Computed properties of La3AuGa5 (P-62m)

This crystal was modelled from Sc3PtGa5 (P-62m; itself a constructed crystal) by replacing Sc by La, then replacing Pt by Au.

r2SCAN: meta-GGA DFT (VASP), gave the structure
PBEsol: plane-wave DFT (VASP), relaxed for itself
PET-OMat-S: machine-learned potential, relaxed for itself

Computing times, on virtual CPUs of a shared AMD EPYC server
Method | k-points | One run
r2SCAN (VASP) | 6×6×8 | 3.4 min on 16 CPUs
PBEsol (VASP) | 6×6×8 | 2.8 min on 4 CPUs
SCAN (VASP) | 6×6×8 | 8.8 min on 2 CPUs
MVS (VASP) | 6×6×8 | 4 min on 6 CPUs
PET-OMat-S | n/a | under 1 s on 1 CPU
One run is the wall time to compute the 9-atom cell from scratch, at fixed geometry with those k-points, plus any analysis of its bands, orbitals and charges, which differs between methods.

The density of states is a broadened average over interpolated bands, and can be 20% or more from the value at the Fermi level itself.

The crystal is hexagonal (P-62m). Its primitive cell in fractional coordinates:
a, b, c = 7.376, 7.376, 4.445 Å; α, β, γ = 90°, 90°, 120°
La 0.4126 0 0
La 0.5874 0.5874 0
La 0 0.4126 0
Ga 0.3333 0.6667 0.5
Ga 0.6667 0.3333 0.5
Ga 0.7619 0 0.5
Ga 0.2381 0.2381 0.5
Ga 0 0.7619 0.5
Au 0 0 0

Method | Formation energy (eV/atom) | Volume per atom (Å³) | Bulk modulus (GPa) | Density of states at E_F (states/eV per atom)
r2SCAN | −0.696 | 23.27 | n/a | 0.46
PBEsol | −0.647 | 22.39 | n/a | 0.53
PET-OMat-S | −0.633 | 23.53 | 60 | n/a

It has no band gap in r2SCAN, and the states at the Fermi level are mainly La d and Ga p.

At 0 K, PET-OMat-S finds no imaginary vibration in a supercell of 18 atoms.